Relaxed surfaces of Ag5Sc6 (Immm)

Miller indices refer to the conventional cell with roughly a = 4.8 Å, b = 6.9 Å, c = 14.3 Å. A slab's termination, or an adsorbate's site, needn't be the most stable one. Unless it was free, the lattice is the bulk crystal's, which may come from another functional.

A (001) slab (10 Ag and 12 Sc atoms), relaxed in r2SCAN with the first 7 atoms held:
22
Lattice="4.7495 0 0 0 6.838 0 0 0 26.8597" pbc="T T F"
Sc 0 1.658 12.288
Ag 2.375 3.419 12.288
Sc 0 5.18 12.288
Sc 2.375 1.67 14.571
Sc 2.375 5.168 14.571
Ag 0 3.419 14.732
Ag 0 0 14.795
Sc 0 1.703 7.474
Sc 0 5.135 7.474
Ag 2.375 0 7.725
Ag 2.375 3.419 7.784
Ag 0 0 9.804
Ag 0 3.419 9.836
Sc 2.375 1.669 10.015
Sc 2.375 5.169 10.015
Ag 2.375 0 16.943
Ag 2.375 3.419 17.002
Sc 0 1.741 17.116
Sc 0 5.097 17.116
Ag 0 0 19.352
Sc 2.375 1.637 19.352
Sc 2.375 5.201 19.352

A (001) slab (20 Ag and 24 Sc atoms), relaxed in r2SCAN:
44
Lattice="4.7495 0 0 0 13.676 0 0 0 29.1429" pbc="T T F"
Sc 0 8.584 7.621
Ag 2.375 10.257 7.615
Sc 0 11.93 7.621
Sc 2.375 1.681 9.637
Sc 2.375 5.157 9.637
Sc 2.375 8.521 9.839
Sc 2.375 11.993 9.839
Ag 0 3.419 9.955
Ag 0 6.855 9.959
Ag 0 10.257 9.966
Ag 0 13.659 9.959
Ag 2.375 3.419 11.99
Ag 2.375 0.097 12.123
Ag 2.375 6.741 12.123
Ag 2.375 10.257 12.164
Sc 0 1.772 12.259
Sc 0 5.066 12.259
Sc 0 8.557 12.329
Sc 0 11.957 12.329
Ag 0 0.044 14.571
Sc 2.375 1.795 14.571
Sc 2.375 5.043 14.571
Ag 0 6.794 14.571
Sc 2.375 8.554 14.571
Sc 2.375 11.96 14.571
Sc 0 8.557 16.813
Sc 0 11.957 16.813
Sc 0 1.772 16.884
Sc 0 5.066 16.884
Ag 2.375 0.097 17.02
Ag 2.375 6.741 17.02
Ag 2.375 10.257 16.979
Ag 2.375 3.419 17.153
Ag 0 3.419 19.187
Ag 0 6.855 19.183
Ag 0 10.257 19.177
Ag 0 13.659 19.183
Sc 2.375 8.521 19.304
Sc 2.375 11.993 19.304
Sc 2.375 1.681 19.506
Sc 2.375 5.157 19.506
Sc 0 8.584 21.522
Ag 2.375 10.257 21.528
Sc 0 11.93 21.522

A (011) slab (10 Ag and 12 Sc atoms), relaxed in r2SCAN:
22
Lattice="4.7495 0 0 2.3747 7.8997 0 0 0 26.1938" pbc="T T F"
Sc 4.749 4.448 7.523
Ag 4.749 7.206 8.207
Sc 2.375 2.244 8.591
Ag 2.375 5.1 8.895
Sc 4.749 0.122 9.491
Ag 4.749 3.009 9.878
Sc 4.749 5.818 10.609
Ag 2.375 0.78 11.207
Sc 2.375 3.801 11.602
Ag 2.375 6.76 12.093
Sc 4.749 1.749 12.533
Sc 4.749 7.13 13.661
Ag 2.375 2.118 14.101
Sc 2.375 5.078 14.592
Ag 4.749 0.199 14.987
Sc 4.749 3.06 15.585
Ag 4.749 5.869 16.316
Sc 2.375 0.857 16.703
Ag 2.375 3.779 17.299
Sc 2.375 6.635 17.603
Ag 4.749 1.673 17.987
Sc 4.749 4.431 18.671

A (121) slab (40 Ag and 48 Sc atoms), relaxed in r2SCAN with the first 38 atoms held:
88
Lattice="10.6376 0 0 4.1565 15.9656 0 0 0 25.7944" pbc="T T F"
Sc 4.147 0.293 11.13
Ag 2.17 2.429 11.056
Sc 10.53 4.245 11.068
Ag 8.485 6.376 11.068
Sc 6.226 8.276 11.13
Ag 4.248 10.412 11.056
Sc 12.609 12.227 11.068
Ag 10.564 14.358 11.068
Sc 7.473 0.967 11.941
Sc 9.552 8.949 11.941
Ag 5.213 2.867 12.003
Sc 3.168 4.998 12.003
Ag 11.529 6.813 12.015
Ag 7.292 10.85 12.003
Sc 5.247 12.981 12.003
Ag 13.607 14.796 12.015
Sc 10.596 1.479 12.856
Ag 8.44 3.501 12.897
Sc 6.283 5.523 12.938
Sc 12.674 9.462 12.856
Ag 10.518 11.484 12.897
Sc 8.362 13.506 12.938
Ag 5.35 0.188 13.78
Sc 3.074 2.004 13.791
Ag 11.666 4.135 13.792
Ag 7.429 8.171 13.78
Sc 5.152 9.986 13.791
Ag 13.744 12.117 13.792
Sc 9.406 6.035 13.854
Sc 11.485 14.018 13.854
Ag 8.394 0.626 14.726
Sc 6.349 2.757 14.727
Ag 4.072 4.572 14.738
Sc 2.095 6.708 14.664
Ag 10.472 8.609 14.726
Sc 8.427 10.74 14.727
Ag 6.151 12.555 14.738
Sc 4.173 14.691 14.664
Ag 4.474 15.872 7.871
Sc 1.233 2.765 8.294
Sc 3.275 10.689 8.337
Sc 7.326 6.556 8.39
Sc 9.376 14.569 8.368
Ag 9.425 4.511 8.534
Ag 11.481 12.484 8.512
Ag 3.149 0.605 8.554
Ag 5.336 8.639 8.573
Sc 4.334 3.159 9.129
Sc 6.408 11.174 9.133
Sc 10.611 6.949 9.164
Sc 12.63 14.896 9.2
Ag 6.365 1.079 9.405
Sc 9.291 1.787 9.444
Ag 8.431 9.062 9.394
Ag 4.272 13.147 9.37
Ag 2.176 5.117 9.454
Sc 11.308 9.825 9.55
Ag 5.07 5.835 9.906
Ag 7.134 13.833 9.868
Sc 3.008 7.862 10.137
Sc 7.209 3.925 10.284
Sc 9.269 11.951 10.284
Sc 5.173 15.819 10.439
Sc 7.303 15.131 15.356
Sc 9.689 3.033 15.511
Sc 11.748 11.06 15.51
Sc 5.312 7.123 15.657
Ag 1.186 1.151 15.926
Ag 3.251 9.149 15.889
Sc 7.65 5.159 16.244
Ag 6.145 9.868 16.34
Ag 4.048 1.838 16.424
Ag 10.527 5.922 16.4
Sc 9.667 13.197 16.35
Ag 12.593 13.905 16.389
Sc 6.328 0.088 16.595
Sc 8.347 8.036 16.63
Sc 1.912 3.811 16.661
Sc 3.987 11.826 16.665
Ag 2.984 6.345 17.221
Ag 5.172 14.379 17.24
Ag 7.477 2.501 17.282
Ag 9.533 10.473 17.261
Sc 9.582 0.415 17.426
Sc 11.632 8.428 17.404
Sc 5.045 4.295 17.457
Sc 7.087 12.22 17.5
Ag 8.003 15.078 17.923

A (110) slab (15 Ag and 18 Sc atoms), relaxed in r2SCAN with the first 11 atoms held:
33
Lattice="8.2489 0 0 -4.0474 7.1877 0 0 0 25.6497" pbc="T T F"
Ag 6.823 2.403 11.351
Ag -1.254 7.124 11.351
Sc 4.063 2.427 12.304
Sc 0.121 4.731 12.304
Sc 4.155 7.108 12.355
Ag 5.351 0.01 13.301
Ag 1.367 2.339 13.301
Ag -2.617 4.668 13.301
Sc 2.781 4.757 14.247
Sc 6.92 2.251 14.299
Sc -1.434 7.135 14.299
Ag 5.537 4.786 7.774
Ag 1.454 7.173 7.774
Sc 2.671 0.127 8.451
Sc -1.2 2.39 8.451
Sc 2.686 4.594 8.517
Ag 4.138 7.079 9.197
Ag 4.255 2.337 9.365
Ag -0.051 4.855 9.365
Sc 1.371 2.346 10.413
Sc 5.429 4.802 10.447
Sc 1.521 7.086 10.447
Ag 4.139 2.279 15.236
Ag -0.045 4.725 15.236
Sc 1.338 2.289 16.246
Sc 5.455 4.749 16.226
Sc 1.461 7.083 16.226
Ag 6.819 2.352 17.164
Ag 2.726 4.663 17.156
Ag -1.296 7.095 17.164
Sc 4.165 7.124 17.929
Sc 4.104 2.284 18.089
Sc -0.023 4.696 18.089

A (013) slab (15 Ag and 18 Sc atoms), relaxed in r2SCAN:
33
Lattice="4.7495 0 0 2.3747 12.4869 0 0 0 26.4846" pbc="T T F"
Ag 4.749 11.088 7.707
Sc 4.749 0.166 8.361
Sc 2.375 4.266 8.48
Sc 4.749 8.303 8.548
Ag 2.375 9.816 9.196
Ag 4.749 5.599 9.327
Ag 2.375 1.438 9.458
Sc 4.749 2.892 10.298
Sc 2.375 7.062 10.343
Sc 4.749 11.09 10.372
Ag 4.749 0.111 11.236
Ag 2.375 4.225 11.393
Sc 4.749 5.773 12.173
Sc 2.375 9.765 12.188
Sc 2.375 1.475 12.381
Ag 4.749 2.985 13.19
Ag 4.749 11.234 13.242
Ag 2.375 6.996 13.294
Sc 4.749 8.506 14.104
Sc 4.749 0.216 14.297
Sc 2.375 4.207 14.311
Ag 4.749 5.756 15.092
Ag 2.375 9.87 15.248
Sc 4.749 2.919 16.142
Sc 4.749 11.377 16.112
Sc 2.375 7.089 16.187
Ag 4.749 8.543 17.027
Ag 2.375 4.382 17.157
Ag 4.749 0.165 17.289
Sc 2.375 1.678 17.937
Sc 4.749 5.714 18.004
Sc 2.375 9.815 18.123
Ag 4.749 11.379 18.777

A (114) slab (20 Ag and 24 Sc atoms), relaxed in r2SCAN:
44
Lattice="8.3256 0 0 1.256 10.5632 0 0 0 26.0217" pbc="T T F"
Sc 7.273 2.269 7.769
Ag 4.477 1.438 8.305
Sc 1.542 0.743 8.838
Ag 5.951 4.601 8.806
Sc 3.049 3.777 9.189
Ag 6.91 7.54 9.245
Ag 8.287 10.466 9.335
Sc 1.175 6.209 9.739
Sc 4.186 6.806 9.661
Ag 8.594 3.387 9.82
Sc 5.423 9.94 10.2
Ag 2.59 9.016 10.538
Sc 5.747 2.354 10.592
Ag 2.903 1.79 11.348
Sc 6.844 5.416 11.298
Sc 8.266 8.568 11.497
Sc 0.146 0.995 11.73
Ag 4.016 4.746 11.708
Ag 5.499 7.841 12.208
Sc 1.302 4.066 12.322
Ag 5.538 0.262 12.614
Sc 2.762 7.101 12.681
Sc 4.11 10.183 13.341
Ag 8.404 6.459 13.407
Sc 4.314 2.655 13.7
Ag 1.373 9.443 13.814
Ag 1.6 1.975 14.313
Sc 5.47 5.726 14.292
Sc 6.931 8.716 14.525
Sc 7.098 1.305 14.724
Ag 2.713 4.931 14.673
Sc 8.195 4.367 15.429
Ag 4.283 8.269 15.483
Sc 1.45 7.344 15.822
Ag 5.348 3.335 16.201
Sc 4.442 0.512 16.283
Sc 2.686 10.478 16.361
Ag 6.91 6.818 16.687
Sc 2.567 2.944 16.832
Ag 8.288 9.744 16.776
Ag 7.991 2.12 17.216
Sc 4.075 5.978 17.184
Ag 1.139 5.283 17.716
Sc 6.669 4.453 18.253

A (012) slab (25 Ag and 30 Sc atoms), relaxed in r2SCAN:
55
Lattice="4.7495 0 0 0 19.7458 0 0 0 27.3054" pbc="T T F"
Sc 0 11.325 7.697
Ag 0 8.332 8.123
Ag 2.375 17.977 8.205
Sc 0 5.453 8.339
Sc 2.375 15.068 8.434
Ag 2.375 12.296 8.778
Sc 2.375 9.416 9.103
Sc 0 19.396 9.112
Ag 0 16.438 9.405
Ag 2.375 6.414 9.486
Sc 2.375 3.505 9.948
Sc 0 13.575 10.063
Ag 2.375 0.559 10.476
Ag 0 10.564 10.519
Sc 0 7.653 10.849
Sc 2.375 17.363 10.804
Ag 0 4.745 11.005
Sc 0 1.897 11.563
Sc 2.375 11.849 11.564
Ag 0 18.717 11.901
Ag 2.375 8.95 11.988
Sc 2.375 5.985 12.409
Sc 0 15.773 12.393
Ag 2.375 2.983 12.909
Ag 0 12.787 12.907
Sc 2.375 0.074 13.319
Sc 0 9.872 13.353
Ag 2.375 16.977 13.653
Sc 0 4.336 13.953
Sc 2.375 14.134 13.986
Ag 0 1.421 14.398
Ag 2.375 11.225 14.396
Sc 2.375 8.223 14.896
Sc 0 18.181 14.912
Ag 2.375 5.258 15.317
Ag 0 15.236 15.405
Sc 2.375 2.359 15.741
Sc 0 12.311 15.742
Ag 0 9.463 16.301
Sc 0 6.555 16.456
Sc 2.375 16.591 16.501
Ag 0 3.644 16.786
Ag 2.375 13.65 16.829
Sc 0 0.633 17.242
Sc 2.375 10.704 17.357
Ag 2.375 7.795 17.82
Ag 0 17.516 17.901
Sc 2.375 4.792 18.202
Sc 0 14.558 18.193
Ag 2.375 1.912 18.527
Sc 2.375 18.886 18.871
Sc 0 8.755 18.967
Ag 2.375 15.977 19.1
Ag 0 5.876 19.182
Sc 0 2.883 19.608

A (015) slab (20 Ag and 24 Sc atoms), relaxed in r2SCAN:
44
Lattice="4.7495 0 0 2.3747 18.5191 0 0 0 25.1773" pbc="T T F"
Sc 2.375 15.998 7.662
Ag 2.375 10.478 7.948
Sc 2.375 4.529 8.169
Sc 4.749 12.054 8.442
Ag 4.749 17.567 8.416
Sc 4.749 0.75 8.717
Ag 4.749 6.099 8.726
Sc 2.375 7.812 9.147
Ag 2.375 13.532 9.101
Ag 2.375 2.097 9.661
Sc 4.749 15.13 9.797
Sc 4.749 3.767 10.257
Ag 2.375 16.837 10.316
Sc 2.375 10.981 10.646
Ag 2.375 5.454 10.917
Ag 4.749 12.575 11.157
Sc 4.749 18.136 11.215
Sc 4.749 7.05 11.392
Ag 4.749 1.201 11.597
Sc 2.375 14.307 11.888
Ag 2.375 8.449 12.085
Sc 2.375 2.885 12.433
Sc 4.749 10.157 12.744
Ag 4.749 4.593 13.092
Sc 2.375 17.254 13.289
Ag 2.375 11.841 13.58
Sc 2.375 5.992 13.786
Ag 2.375 0.467 14.021
Sc 4.749 13.426 13.963
Ag 4.749 7.588 14.26
Sc 4.749 2.061 14.531
Sc 2.375 9.274 14.921
Ag 2.375 14.724 14.862
Sc 4.749 16.431 15.381
Ag 4.749 10.945 15.517
Sc 4.749 5.23 16.031
Ag 2.375 18.029 16.077
Ag 2.375 6.943 16.452
Sc 2.375 12.292 16.46
Sc 2.375 0.988 16.735
Ag 4.749 13.994 16.762
Sc 4.749 8.513 17.008
Ag 4.749 2.564 17.229
Sc 2.375 15.563 17.515
